Relaxed point defects in Ta3Zn3N (Fd-3m)

Each is one defect in a periodic cell, named by the atoms that it adds and removes. Nearby atoms may have rearranged, and its site needn't be the most stable one. Unless it was free, the lattice is the bulk crystal's, which may come from another functional.

One Zn vacancy (N8Ta24Zn23), relaxed in r2SCAN:
55
Lattice="5.7834 0 5.7834 0 -5.7834 -5.7834 17.3503 17.3503 11.5669" pbc="T T T"
Zn 2.368 -3.416 -3.434
Zn 0 -2.892 -2.892
Ta 4.313 -3.521 -1.488
Ta 2.263 -1.47 -1.488
Ta 7.222 1.439 -0.667
N 2.892 -2.892 0
N 5.771 -0.013 -0.01
Zn 6.207 -3.544 0.441
Zn 2.239 0.423 0.441
Ta 4.327 -1.456 0.636
Ta 9.352 1.45 1.431
Ta 7.233 3.568 1.431
Ta 7.204 -0.656 1.459
Ta 5.128 1.421 1.459
Zn 2.892 0 2.892
N 8.687 -0.006 2.869
N 5.777 2.904 2.869
Zn 8.675 5.783 2.892
Zn 9.181 3.397 3.376
Zn 11.081 5.298 3.37
Zn 5.341 -0.443 3.54
Ta 7.251 1.468 3.483
Ta 13.023 7.24 3.599
Ta 10.087 0.651 4.354
Ta 6.434 4.304 4.354
Zn 11.054 3.37 5.294
Zn 9.153 5.27 5.294
Zn 8.634 2.85 5.754
Zn 11.567 5.783 5.783
N 8.675 8.675 5.783
Zn 14.5 8.717 5.813
Zn 13.981 6.297 6.273
Zn 12.08 8.197 6.273
Ta 16.7 7.263 7.213
Ta 13.046 10.916 7.213
Ta 10.111 4.327 7.968
Zn 17.793 12.01 8.027
Ta 15.882 10.099 8.083
Zn 12.053 6.269 8.197
Zn 13.953 8.169 8.191
Zn 11.567 8.675 8.675
N 17.357 8.663 8.698
N 14.446 11.573 8.698
Ta 15.9 7.999 10.135
Ta 13.782 10.117 10.135
Ta 18.006 10.146 10.108
Ta 15.93 12.223 10.108
Ta 18.807 13.023 10.931
Zn 20.894 11.144 11.125
Zn 16.927 15.111 11.125
N 17.363 11.58 11.577
Ta 15.911 10.128 12.234
Ta 20.871 13.037 13.055
Ta 18.821 15.088 13.055
Zn 20.766 14.983 15.001
